Relaxed surfaces of TaNb4C4 (C2/m)

Miller indices refer to the conventional cell with roughly a = 10.4 Å, b = 3.1 Å, c = 7.7 Å, beta = 119.5°. A slab's termination, or an adsorbate's site, needn't be the most stable one. Unless it was free, the lattice is the bulk crystal's, which may come from another functional.

A (31-2) slab (20 C, 20 Nb and 5 Ta atoms), relaxed in r2SCAN+rVV10:
45
Lattice="7.0145 0 0 -0.0418 7.038 0 0 0 23.9531" pbc="T T F"
C 2.116 0.747 7.432
C 0.702 4.933 7.435
C 4.867 6.31 7.417
C 6.288 2.141 7.453
Nb 4.274 1.289 7.631
Nb 1.307 2.79 7.643
Nb 5.691 4.303 7.644
Nb 2.725 5.742 7.661
Ta -0.022 7.032 7.652
C 7.008 0.004 9.733
Nb 2.118 0.71 9.698
C 4.215 1.431 9.727
C 1.402 2.793 9.733
C 5.612 4.226 9.743
Ta 6.304 2.121 9.786
Nb 3.509 3.487 9.805
Nb 0.666 4.937 9.793
Nb 4.887 6.357 9.783
Nb 1.371 2.886 11.881
C 3.482 3.552 11.948
Nb 4.233 1.438 11.965
C 6.294 2.119 11.965
Ta 5.595 4.237 11.977
C 0.693 4.921 12.005
C 4.896 6.355 11.988
Nb 6.957 7.035 11.988
Nb 2.804 5.587 12.072
Nb 0.666 4.987 14.148
C 0.002 0.005 14.226
C 4.223 1.431 14.22
Nb 6.303 2.116 14.17
Nb 3.509 3.536 14.16
C 5.578 4.248 14.21
C 2.773 5.68 14.22
Ta 4.885 6.352 14.167
Nb 2.099 0.726 14.255
Nb 6.957 0.146 16.322
Ta 4.197 1.441 16.301
Nb 1.45 2.732 16.292
Nb 5.498 4.17 16.309
Nb 2.868 5.683 16.31
C 2.101 0.688 16.521
C 6.323 2.164 16.536
C 3.473 3.54 16.518
C 4.901 6.332 16.5

A (101) slab (20 C, 20 Nb and 5 Ta atoms), relaxed in r2SCAN+rVV10:
45
Lattice="3.1558 0 0 0 15.7418 0 0 0 23.852" pbc="T T F"
C 1.578 1.554 7.401
C 1.578 7.887 7.427
C 1.578 11.054 7.398
C 1.578 4.781 7.509
Nb 0 0.149 7.579
Nb 0 3.208 7.613
Ta 0 6.379 7.627
Nb 0 9.434 7.612
Nb 0 12.437 7.592
C 0 0.044 9.644
Ta 1.578 1.644 9.721
C 0 3.19 9.692
Nb 1.578 4.777 9.731
C 0 6.37 9.698
Nb 1.578 7.875 9.748
C 0 12.573 9.697
Nb 1.578 14.149 9.748
Nb 1.578 11.068 9.755
Nb 0 0.041 11.807
C 1.578 1.623 11.91
Nb 0 3.097 11.917
Nb 0 6.417 11.935
C 1.578 7.891 11.942
Ta 0 12.628 11.926
C 1.578 14.193 11.902
Nb 0 9.472 12.045
C 1.578 11.063 11.95
Nb 1.578 1.639 14.104
Nb 1.578 4.737 14.121
Ta 1.578 7.869 14.131
Nb 1.578 11.106 14.104
Nb 1.578 14.187 14.097
C 0 3.144 14.154
C 0 6.323 14.16
C 0 9.469 14.208
C 0 12.682 14.155
Nb 0 0.08 16.24
Ta 0 3.135 16.225
Nb 0 6.306 16.239
C 1.578 4.733 16.343
Nb 0 9.365 16.273
Nb 0 12.819 16.26
C 1.578 1.627 16.425
C 1.578 7.959 16.452
C 1.578 14.201 16.454

A (201) slab (16 C, 16 Nb and 4 Ta atoms), relaxed in r2SCAN+rVV10:
36
Lattice="3.1558 0 0 1.5779 11.2481 0 0 0 26.6592" pbc="T T F"
Nb 1.578 8.812 7.61
C 3.156 7.433 7.674
Nb 1.578 5.905 8.193
C 3.156 4.37 8.305
Ta 1.578 2.942 8.804
C 3.156 1.361 8.959
Nb 3.156 11.1 9.31
C 1.578 9.462 9.588
Nb 3.156 7.981 9.961
Nb 3.156 4.815 10.582
C 1.578 3.337 10.846
Nb 3.156 1.778 11.182
C 1.578 0.22 11.415
Ta 1.578 9.95 11.738
C 3.156 8.4 12.088
Nb 1.578 6.84 12.48
C 3.156 5.289 12.735
Nb 1.578 3.849 13.012
Nb 1.578 0.597 13.647
C 1.578 10.404 13.924
Nb 3.156 8.853 14.179
C 1.578 7.294 14.571
Ta 3.156 5.744 14.921
C 1.578 4.225 15.245
Nb 3.156 2.668 15.477
C 1.578 1.109 15.813
Nb 1.578 10.879 16.077
Nb 1.578 7.713 16.699
C 3.156 6.232 17.071
Nb 1.578 4.594 17.35
C 3.156 3.085 17.7
Ta 1.578 1.504 17.855
C 3.156 0.075 18.354
Nb 3.156 9.788 18.467
Nb 3.156 6.882 19.049
C 1.578 8.26 18.985

A (001) slab (8 C, 8 Nb and 2 Ta atoms), relaxed in r2SCAN+rVV10:
18
Lattice="3.1558 0 0 -1.5779 5.2084 0 0 0 26.8505" pbc="T T F"
Nb 0.001 4.824 7.609
C 0.001 0.954 7.967
Nb 1.579 2.305 8.783
C 0.001 3.825 9.412
Ta 0.001 0.041 10.131
C 1.578 1.461 10.75
Nb 0 2.926 11.366
C 1.578 4.325 12.116
Nb 1.578 0.439 12.727
Nb 1.578 3.391 14.124
C 0 4.714 14.734
Nb 0 0.904 15.485
C 1.578 2.369 16.1
Ta -0.001 3.789 16.719
C -0.001 0.006 17.438
Nb 1.577 1.525 18.068
C -0.001 2.877 18.884
Nb 1.577 4.215 19.242
